Relaxed structures: P4/mbm Mo3B2(201) on F-43m AlSb(110)

1 cell of Mo3B2(201) on 2 of AlSb(110), with [010] along [001]; the film is strained by +2.6% and +0.3% in the plane and −0.7% along its normal. The learned potential PET-MAD placed the film on the substrate, for up to three pairs of terminations. DFT then relaxed up to 6 Å on each side of the interface, with the rest of the substrate held and the rest of the film rigid, and the same atoms of each slab alone.

The interface (22 Al, 24 B, 36 Mo and 22 Sb atoms), relaxed in r2SCAN+rVV10:
104
Lattice="0 6.1652 0 -8.7189 0 0 0 0 50.4" pbc="T T F"
Sb -6.543 1.735 7.643
Sb -2.184 1.735 7.643
Al -4.366 0.486 8.453
Al -0.007 0.486 8.453
Al -6.537 3.056 9.97
Al -2.177 3.056 9.97
Sb -8.717 4.606 10.109
Sb -4.357 4.606 10.109
Sb -6.538 1.57 12.223
Sb -2.178 1.57 12.223
Al -4.36 0.02 12.269
Al -0.001 0.02 12.269
Al -6.539 3.083 14.426
Al -2.18 3.083 14.426
Sb -4.359 4.624 14.426
Sb 0 4.624 14.426
Al -4.359 0 16.605
Al 0 0 16.605
Sb -6.539 1.541 16.605
Sb -2.18 1.541 16.605
Al -6.539 3.083 18.785
Al -2.18 3.083 18.785
Sb -4.359 4.624 18.785
Sb 0 4.624 18.785
Al -4.359 0 20.965
Al 0 0 20.965
Sb -6.539 1.541 20.965
Sb -2.18 1.541 20.965
Al -6.539 3.083 23.145
Al -2.18 3.083 23.145
Sb -4.359 4.624 23.145
Sb 0 4.624 23.145
Sb -2.228 1.457 25.242
Al -8.69 0.051 25.304
Sb -6.496 1.565 25.321
Al -4.394 6.069 25.39
Al -2.224 3.115 27.275
Sb -0.048 4.595 27.431
Al -6.559 3.114 27.508
Sb -4.351 4.64 27.691
Sb -6.854 1.074 29.231
Sb -1.976 1.529 29.461
Al -4.447 0.168 29.913
Al -0.316 5.304 29.983
B -3.676 2.126 31.227
B -8.02 3.733 31.257
Mo -8.451 1.393 31.53
Mo -5.945 2.546 31.457
Mo -1.584 3.333 31.511
Mo -4.033 4.423 31.678
Mo -2.242 0.321 32.036
Mo -6.58 5.409 31.951
B -4.56 0.706 32.108
B -0.199 5.142 32.16
B -1.33 2.045 33.335
B -5.693 3.807 33.351
Mo -3.689 2.449 33.534
Mo -8.029 3.365 33.499
Mo -6.17 1.393 33.737
Mo -1.789 4.461 33.824
Mo -8.67 0.33 34.085
Mo -4.313 5.531 34.107
B -6.64 5.161 34.244
B -2.273 0.685 34.288
B -7.767 2.068 35.455
B -3.414 3.769 35.464
Mo -1.378 2.427 35.628
Mo -5.741 3.405 35.62
Mo -8.246 4.462 35.947
Mo -3.889 1.375 35.953
Mo -6.392 0.324 36.275
Mo -2.03 5.52 36.275
B -8.714 0.687 36.432
B -4.355 5.15 36.431
B -5.489 2.069 37.606
B -1.133 3.772 37.607
Mo -7.811 2.433 37.762
Mo -3.459 3.402 37.762
Mo -1.59 1.379 38.085
Mo -5.952 4.458 38.086
Mo -4.093 0.331 38.407
Mo -8.451 5.51 38.406
B -6.425 0.707 38.588
B -2.068 5.128 38.587
B -3.184 2.072 39.776
B -7.546 3.765 39.776
Mo -5.521 2.449 39.94
Mo -1.162 3.39 39.936
Mo -8.026 1.377 40.298
Mo -3.668 4.459 40.3
Mo -1.768 0.289 40.51
Mo -6.128 5.549 40.512
B -4.125 0.708 40.691
B -8.486 5.127 40.69
Mo -3.219 2.356 42.008
Mo -7.58 3.481 42.008
B -0.896 2.074 42.164
B -5.255 3.769 42.162
Mo -5.751 1.337 42.355
Mo -1.394 4.5 42.355
Mo -8.19 0.194 42.533
Mo -3.829 5.644 42.537
B -1.782 0.631 42.778
B -6.144 5.204 42.779

The strained slab of P4/mbm Mo3B2(201) alone (24 B and 36 Mo atoms), relaxed in r2SCAN+rVV10:
60
Lattice="0 6.1652 0 -8.7189 0 0 0 0 25.6" pbc="T T F"
B -3.679 2.087 7.062
B -8.039 3.722 7.062
Mo -5.99 2.555 7.308
Mo -1.631 3.254 7.308
Mo -8.406 1.377 7.444
Mo -4.047 4.432 7.444
B -4.574 0.67 7.64
B -0.215 5.138 7.639
Mo -2.241 0.38 7.812
Mo -6.601 5.429 7.812
B -1.339 2.033 9.137
B -5.699 3.776 9.136
Mo -3.689 2.478 9.341
Mo -8.048 3.33 9.341
Mo -6.147 1.363 9.528
Mo -1.787 4.445 9.528
Mo -8.675 0.304 9.882
Mo -4.315 5.505 9.882
B -2.29 0.677 10.044
B -6.65 5.132 10.044
B -7.762 2.034 11.24
B -3.403 3.775 11.24
Mo -1.383 2.418 11.418
Mo -5.743 3.391 11.417
Mo -3.88 1.363 11.739
Mo -8.239 4.445 11.74
Mo -6.376 0.308 12.057
Mo -2.014 5.504 12.057
B -8.699 0.671 12.213
B -4.34 5.135 12.213
B -5.474 2.053 13.388
B -1.118 3.756 13.389
Mo -7.796 2.418 13.544
Mo -3.444 3.386 13.544
Mo -1.575 1.364 13.867
Mo -5.937 4.442 13.868
Mo -4.078 0.315 14.189
Mo -8.436 5.494 14.188
B -6.409 0.691 14.37
B -2.053 5.113 14.369
B -3.169 2.056 15.558
B -7.531 3.749 15.558
Mo -5.506 2.433 15.722
Mo -1.147 3.374 15.718
Mo -8.011 1.361 16.08
Mo -3.653 4.443 16.082
Mo -1.753 0.273 16.293
Mo -6.113 5.533 16.294
B -4.11 0.692 16.473
B -8.47 5.112 16.472
Mo -3.203 2.34 17.79
Mo -7.565 3.465 17.79
B -0.88 2.058 17.946
B -5.24 3.753 17.944
Mo -5.736 1.322 18.137
Mo -1.379 4.484 18.137
Mo -8.174 0.178 18.315
Mo -3.814 5.628 18.319
B -1.767 0.615 18.56
B -6.128 5.188 18.561
